Relaxed structures: AgAuCuVTe4

In AgAuCuVTe4, every V atom was replaced by Nb, Sb or Ta. Each began in the structure of AgAuCuVTe4, and the atoms and the lattice relaxed within its symmetry.

AgAuCuVTe4 (P222), relaxed in r2SCAN:
{"group": "P222", "cell": {"a": 5.998, "b": 6.144, "c": 6.405}, "sites": [["Ag", "1d", 0, 0, 0.5], ["Au", "1c", 0, 0.5, 0], ["Cu", "1b", 0.5, 0, 0], ["Te", "4u", 0.2603, 0.2372, 0.7669], ["V", "1a", 0, 0, 0]]}

AgAuCuNbTe4 (P222), relaxed in PBEsol:
{"group": "P222", "cell": {"a": 5.951, "b": 6.113, "c": 6.259}, "sites": [["Ag", "1d", 0, 0, 0.5], ["Au", "1c", 0, 0.5, 0], ["Cu", "1b", 0.5, 0, 0], ["Nb", "1a", 0, 0, 0], ["Te", "4u", 0.2709, 0.2471, 0.7558]]}

AgAuCuNbTe4 (P222), relaxed in HSE06:
{"group": "P222", "cell": {"a": 6.115, "b": 6.223, "c": 6.464}, "sites": [["Ag", "1d", 0, 0, 0.5], ["Au", "1c", 0, 0.5, 0], ["Cu", "1b", 0.5, 0, 0], ["Nb", "1a", 0, 0, 0], ["Te", "4u", 0.2611, 0.2413, 0.7646]]}

AgAuCuNbTe4 (P222), relaxed in HISS:
{"group": "P222", "cell": {"a": 6.107, "b": 6.202, "c": 6.464}, "sites": [["Ag", "1d", 0, 0, 0.5], ["Au", "1c", 0, 0.5, 0], ["Cu", "1b", 0.5, 0, 0], ["Nb", "1a", 0, 0, 0], ["Te", "4u", 0.2602, 0.2411, 0.7655]]}

AgAuCuSbTe4 (P222), relaxed in HSE06:
{"group": "P222", "cell": {"a": 5.895, "b": 5.953, "c": 6.194}, "sites": [["Ag", "1g", 0, 0.5, 0.5], ["Au", "1e", 0.5, 0.5, 0], ["Cu", "1a", 0, 0, 0], ["Sb", "1c", 0, 0.5, 0], ["Te", "4u", 0.2899, 0.191, 0.7265]]}

AgAuCuSbTe4 (P222), relaxed in HISS:
{"group": "P222", "cell": {"a": 5.824, "b": 5.947, "c": 6.366}, "sites": [["Ag", "1g", 0, 0.5, 0.5], ["Au", "1e", 0.5, 0.5, 0], ["Cu", "1a", 0, 0, 0], ["Sb", "1c", 0, 0.5, 0], ["Te", "4u", 0.2875, 0.1954, 0.7346]]}

AgAuCuTaTe4 (P222), relaxed in PBEsol:
{"group": "P222", "cell": {"a": 5.955, "b": 6.108, "c": 6.282}, "sites": [["Ag", "1d", 0, 0, 0.5], ["Au", "1c", 0, 0.5, 0], ["Cu", "1b", 0.5, 0, 0], ["Ta", "1a", 0, 0, 0], ["Te", "4u", 0.2704, 0.2464, 0.7561]]}

AgAuCuTaTe4 (P222), relaxed in HSE06:
{"group": "P222", "cell": {"a": 6.125, "b": 6.222, "c": 6.493}, "sites": [["Ag", "1d", 0, 0, 0.5], ["Au", "1c", 0, 0.5, 0], ["Cu", "1b", 0.5, 0, 0], ["Ta", "1a", 0, 0, 0], ["Te", "4u", 0.2607, 0.2407, 0.7648]]}

AgAuCuTaTe4 (P222), relaxed in HISS:
{"group": "P222", "cell": {"a": 6.115, "b": 6.198, "c": 6.494}, "sites": [["Ag", "1d", 0, 0, 0.5], ["Au", "1c", 0, 0.5, 0], ["Cu", "1b", 0.5, 0, 0], ["Ta", "1a", 0, 0, 0], ["Te", "4u", 0.2599, 0.2404, 0.7657]]}

AgAuCuSbTe4 (P222), held on the lattice of AgAuCuVTe4, relaxed in r2SCAN:
{"group": "P222", "cell": {"a": 6.0, "b": 6.142, "c": 6.403}, "sites": [["Ag", "1d", 0, 0, 0.5], ["Au", "1c", 0, 0.5, 0], ["Cu", "1b", 0.5, 0, 0], ["Sb", "1a", 0, 0, 0], ["Te", "4u", 0.3018, 0.2773, 0.7365]]}

AgAuCuSbTe4 (P222), held on the lattice of AgAuCuVTe4, relaxed in PBEsol:
{"group": "P222", "cell": {"a": 5.899, "b": 6.059, "c": 6.257}, "sites": [["Ag", "1d", 0, 0, 0.5], ["Au", "1c", 0, 0.5, 0], ["Cu", "1b", 0.5, 0, 0], ["Sb", "1a", 0, 0, 0], ["Te", "4u", 0.3088, 0.2839, 0.728]]}

AgAuCuSbTe4 (P222), held on the lattice of AgAuCuVTe4, relaxed in HSE06:
{"group": "P222", "cell": {"a": 6.084, "b": 6.185, "c": 6.49}, "sites": [["Ag", "1d", 0, 0, 0.5], ["Au", "1c", 0, 0.5, 0], ["Cu", "1b", 0.5, 0, 0], ["Sb", "1a", 0, 0, 0], ["Te", "4u", 0.2905, 0.2695, 0.7431]]}

AgAuCuSbTe4 (P222), held on the lattice of AgAuCuVTe4, relaxed in HISS:
{"group": "P222", "cell": {"a": 6.088, "b": 6.177, "c": 6.5}, "sites": [["Ag", "1d", 0, 0, 0.5], ["Au", "1c", 0, 0.5, 0], ["Cu", "1b", 0.5, 0, 0], ["Sb", "1a", 0, 0, 0], ["Te", "4u", 0.281, 0.26, 0.7482]]}
